Relaxed surfaces of LaNb3S6 (P6322)

Miller indices refer to the conventional cell with roughly a = 5.8 Å, c = 14.5 Å. A slab's termination, or an adsorbate's site, needn't be the most stable one. Unless it was free, the lattice is the bulk crystal's, which may come from another functional.

A (0001) slab (4 La, 12 Nb and 24 S atoms), relaxed in r2SCAN+rVV10:
40
Lattice="5.807 0 0 0 10.058 0 0 0 30.2042" pbc="T T F"
La 0.017 6.705 8.177
S 3.874 0.007 9.876
S 0.963 1.679 9.891
S 3.879 3.344 9.88
S 1.001 4.966 9.897
S 3.813 6.706 9.89
S 1.002 8.445 9.894
Nb 5.787 0.032 11.445
Nb 2.904 1.675 11.433
Nb 5.79 3.322 11.462
Nb 2.93 5.002 11.462
Nb 0.007 6.706 11.456
Nb 2.928 8.408 11.472
S 3.885 0.039 13.036
S 0.988 1.648 13.033
S 3.843 3.334 13.037
S 0.989 5.045 13.014
S 3.893 6.679 13.026
S 0.938 8.398 13.012
La 0.018 3.353 15.103
La 2.886 8.382 15.102
S 1.915 0.016 17.19
S 4.818 1.65 17.178
S 1.965 3.369 17.192
S 4.825 5.068 17.168
S 1.915 6.677 17.172
S 4.868 8.363 17.167
Nb 2.897 1.677 18.748
Nb 5.783 3.379 18.732
Nb 2.92 8.351 18.742
Nb 5.78 10.031 18.743
Nb 2.923 5.061 18.759
Nb 0 6.704 18.771
S 4.898 1.677 20.314
S 1.902 3.416 20.31
S 4.836 5.036 20.328
S 1.941 6.708 20.314
S 4.832 8.373 20.325
S 1.902 9.995 20.308
La 2.887 1.676 22.027

A (0001) slab (2 La, 6 Nb and 12 S atoms), relaxed in r2SCAN+rVV10 with the first 7 atoms held:
20
Lattice="5.807 0 0 -2.9035 5.029 0 0 0 28.1311" pbc="T T F"
Nb 2.903 1.676 11.448
Nb 0 0 11.461
Nb 0 3.353 11.474
S 3.887 0.029 13.029
S 0.985 1.649 13.029
S 3.839 3.351 13.029
La 0 3.353 15.102
La 2.903 1.676 7.971
S 0.935 1.678 9.88
S -1.918 3.38 9.88
S 0.982 5 9.88
S 1.921 0.026 17.117
S 4.824 1.65 17.117
S 1.966 3.353 17.117
Nb 0 0 18.709
Nb 2.903 1.676 18.709
Nb 0 3.353 18.692
S -0.966 1.679 20.226
S 1.932 3.353 20.226
S -0.966 5.026 20.226
